Relaxed structures: Fm-3m KI(100) on R-3m RbLuSe2(0001)

6 cells of KI(100) on 10 of RbLuSe2(0001), with [03-1] along [5-1-40]; the film is strained by +1.5% and −2.3% in the plane and +0.3% along its normal. The learned potential PET-MAD placed the film on the substrate, for up to three pairs of terminations. DFT then relaxed up to 6 Å on each side of the interface, with the rest of the substrate held and the rest of the film rigid, and the same atoms of each slab alone.

The interface (36 I, 36 K, 30 Lu, 30 Rb and 60 Se atoms), relaxed in r2SCAN+rVV10:
192
Lattice="-2.0555 -10.6806 0 12.3329 -7.1204 0 0 0 57.6" pbc="T T F"
Rb 2.031 -10.695 6.944
Rb 10.253 -10.695 6.944
Rb -0.024 -7.135 6.944
Rb 8.197 -7.135 6.944
Rb 6.142 -3.575 6.944
Se 6.178 -15.418 9.073
Se 10.258 -15.434 9.076
Se 4.123 -11.858 9.073
Se 8.203 -11.874 9.076
Se 2.067 -8.297 9.073
Se 6.147 -8.314 9.076
Se 10.289 -8.297 9.073
Se 4.092 -4.754 9.076
Se 0.012 -4.737 9.073
Se 2.037 -1.193 9.076
Lu 8.234 -16.606 10.609
Lu 10.255 -13.063 10.616
Lu 6.179 -13.046 10.609
Lu -0.023 -9.503 10.616
Lu 4.124 -9.486 10.609
Lu 8.199 -9.503 10.616
Lu 2.068 -5.925 10.609
Lu 6.144 -5.943 10.616
Lu 0.012 -2.365 10.609
Lu 4.088 -2.383 10.616
Se 4.114 -14.236 12.157
Se 8.216 -14.242 12.162
Se 2.059 -10.676 12.157
Se 6.16 -10.682 12.162
Se 10.28 -10.676 12.157
Se 0.003 -7.115 12.157
Se 4.105 -7.122 12.162
Se 8.225 -7.115 12.157
Se 12.326 -7.122 12.162
Se 2.049 -3.562 12.162
Rb 10.277 -15.428 14.518
Rb 4.111 -11.867 14.518
Rb 8.222 -11.867 14.518
Rb 2.055 -8.307 14.518
Rb 6.166 -8.307 14.518
Rb 10.277 -8.307 14.518
Rb 0 -4.747 14.518
Rb 4.111 -4.747 14.518
Rb 8.222 -4.747 14.518
Rb 2.055 -1.187 14.518
Se 6.166 -13.054 16.938
Se 10.277 -13.054 16.938
Se 0 -9.494 16.938
Se 4.111 -9.494 16.938
Se 8.222 -9.494 16.938
Se 2.055 -5.934 16.938
Se 6.166 -5.934 16.938
Se 10.277 -5.934 16.938
Se 0 -2.374 16.938
Se 4.111 -2.374 16.938
Lu 8.222 -14.241 18.463
Lu 2.055 -10.681 18.463
Lu 6.166 -10.681 18.463
Lu 10.277 -10.681 18.463
Lu 0 -7.12 18.463
Lu 4.111 -7.12 18.463
Lu 8.222 -7.12 18.463
Lu 2.055 -3.56 18.463
Lu 6.166 -3.56 18.463
Lu 0 0 18.463
Se 10.277 -15.428 19.988
Se 4.111 -11.867 19.988
Se 8.222 -11.867 19.988
Se 2.055 -8.307 19.988
Se 6.166 -8.307 19.988
Se 10.277 -8.307 19.988
Se 0 -4.747 19.988
Se 4.111 -4.747 19.988
Se 8.222 -4.747 19.988
Se 2.055 -1.187 19.988
Rb 6.166 -13.054 22.407
Rb 10.277 -13.054 22.407
Rb 0 -9.494 22.407
Rb 4.111 -9.494 22.407
Rb 8.222 -9.494 22.407
Rb 2.055 -5.934 22.407
Rb 6.166 -5.934 22.407
Rb 10.277 -5.934 22.407
Rb 0 -2.374 22.407
Rb 4.111 -2.374 22.407
Se 10.252 -17.759 24.804
Se 4.12 -14.244 24.815
Se 8.214 -14.241 24.841
Se 6.17 -10.682 24.834
Se 10.257 -10.68 24.838
Se 2.067 -10.646 24.788
Se -0.03 -7.108 24.845
Se 4.126 -7.14 24.815
Se 2.054 -3.555 24.77
Se 8.207 -7.159 24.856
Lu 8.209 -11.875 26.327
Lu 0.002 -11.835 26.263
Lu 4.089 -11.843 26.332
Lu 4.088 -4.758 26.301
Lu 8.22 -4.78 26.345
Lu 0.033 -4.723 26.332
Lu 10.247 -15.419 26.381
Lu 2.071 -8.275 26.359
Lu 6.128 -8.347 26.39
Lu 10.301 -8.288 26.358
Se -0.025 -9.484 27.829
Se 6.122 -5.96 27.843
Se 2.078 -5.89 27.839
Se 4.063 -2.38 27.787
Se 0.091 -2.314 27.762
Se 8.226 -16.608 27.908
Se 6.118 -13.079 27.85
Se 10.233 -13.005 27.949
Se 4.099 -9.502 27.904
Se 8.226 -9.57 27.951
Rb 1.924 -10.77 29.971
Rb 10.695 -10.435 30.006
Rb 0.092 -7.1 29.988
Rb 8.165 -7.102 30.003
Rb 6.018 -3.6 29.951
K 7.736 -12.239 30.275
I 10.253 -14.129 32.982
I 8.81 -9.454 32.954
K 5.538 -7.882 32.986
I 2.505 -5.999 33.041
I 7.378 -4.92 33.036
I 1.288 -1.208 33.005
I 3.829 -10.822 33.074
K 10.611 -6.413 33.077
K 4.277 -3.111 33.349
K 0.87 -8.945 33.44
K -0.428 -4.101 33.45
I 5.668 -7.705 36.538
K 10.069 -14.21 36.588
K 4.049 -10.732 36.603
K 8.718 -9.517 36.551
I 10.519 -6.569 36.567
K 2.617 -5.964 36.644
K 7.45 -4.745 36.57
K 1.245 -1.19 36.641
I 7.064 -12.473 36.667
I 0.883 -8.906 36.75
I 4.302 -2.988 36.706
I -0.462 -4.157 36.751
I 10.144 -14.254 40.148
K 7.061 -12.474 40.148
I 3.978 -10.694 40.148
I 8.774 -9.507 40.148
K 0.894 -8.914 40.148
K 5.691 -7.727 40.148
K 10.487 -6.54 40.148
I 2.607 -5.947 40.148
I 7.403 -4.76 40.148
K -0.476 -4.167 40.148
K 4.32 -2.98 40.148
I 1.237 -1.2 40.148
K 10.144 -14.254 43.666
I 7.061 -12.474 43.666
K 3.978 -10.694 43.666
K 8.774 -9.507 43.666
I 0.894 -8.914 43.666
I 5.691 -7.727 43.666
I 10.487 -6.54 43.666
K 2.607 -5.947 43.666
K 7.403 -4.76 43.666
I -0.476 -4.167 43.666
I 4.32 -2.98 43.666
K 1.237 -1.2 43.666
I 10.149 -14.249 47.158
K 7.069 -12.471 47.182
I 3.982 -10.689 47.158
I 8.778 -9.502 47.158
K 0.903 -8.911 47.182
K 5.699 -7.724 47.182
K 10.495 -6.537 47.182
I 2.612 -5.942 47.158
I 7.408 -4.755 47.158
K -0.468 -4.164 47.182
K 4.329 -2.977 47.182
I 1.242 -1.195 47.158
K 10.148 -14.254 50.634
K 3.981 -10.694 50.634
K 8.777 -9.507 50.634
K 2.611 -5.947 50.634
K 7.407 -4.76 50.634
K 1.24 -1.2 50.634
I 7.062 -12.472 50.696
I 0.895 -8.912 50.696
I 5.692 -7.725 50.696
I 10.488 -6.538 50.696
I -0.475 -4.165 50.696
I 4.321 -2.978 50.696

The strained slab of Fm-3m KI(100) alone (36 I and 36 K atoms), relaxed in r2SCAN+rVV10:
72
Lattice="-2.0555 -10.6806 0 12.3329 -7.1204 0 0 0 30.72" pbc="T T F"
I 10.162 -14.22 6.571
K 7.082 -12.442 6.636
I 3.996 -10.66 6.571
I 8.792 -9.473 6.571
K 0.915 -8.882 6.636
K 5.711 -7.695 6.636
K 10.507 -6.508 6.636
I 2.626 -5.913 6.571
I 7.422 -4.726 6.571
K -0.455 -4.135 6.636
K 4.341 -2.948 6.636
I 1.255 -1.166 6.571
K 10.164 -14.223 10.085
I 7.079 -12.442 10.11
K 3.998 -10.663 10.085
K 8.794 -9.476 10.085
I 0.912 -8.882 10.11
I 5.708 -7.695 10.11
I 10.504 -6.508 10.11
K 2.627 -5.916 10.085
K 7.423 -4.729 10.085
I -0.458 -4.135 10.11
I 4.338 -2.948 10.11
K 1.257 -1.169 10.085
I 10.161 -14.223 13.6
K 7.078 -12.443 13.6
I 3.995 -10.663 13.6
I 8.791 -9.476 13.6
K 0.912 -8.883 13.6
K 5.708 -7.696 13.6
K 10.504 -6.509 13.6
I 2.625 -5.916 13.6
I 7.421 -4.729 13.6
K -0.459 -4.136 13.6
K 4.338 -2.949 13.6
I 1.254 -1.169 13.6
K 10.161 -14.223 17.119
I 7.078 -12.443 17.119
K 3.995 -10.663 17.119
K 8.791 -9.476 17.119
I 0.912 -8.883 17.119
I 5.708 -7.696 17.119
I 10.504 -6.509 17.119
K 2.625 -5.916 17.119
K 7.421 -4.729 17.119
I -0.459 -4.136 17.119
I 4.338 -2.949 17.119
K 1.254 -1.169 17.119
I 10.166 -14.218 20.61
K 7.087 -12.44 20.635
I 4 -10.657 20.61
I 8.796 -9.471 20.61
K 0.92 -8.88 20.635
K 5.716 -7.693 20.635
K 10.512 -6.506 20.635
I 2.629 -5.91 20.61
I 7.426 -4.724 20.61
K -0.45 -4.133 20.635
K 4.346 -2.946 20.635
I 1.259 -1.163 20.61
K 10.165 -14.222 24.086
I 7.079 -12.441 24.149
K 3.998 -10.662 24.086
K 8.795 -9.475 24.086
I 0.913 -8.88 24.149
I 5.709 -7.694 24.149
I 10.505 -6.507 24.149
K 2.628 -5.915 24.086
K 7.424 -4.729 24.086
I -0.457 -4.134 24.149
I 4.339 -2.947 24.149
K 1.258 -1.168 24.086
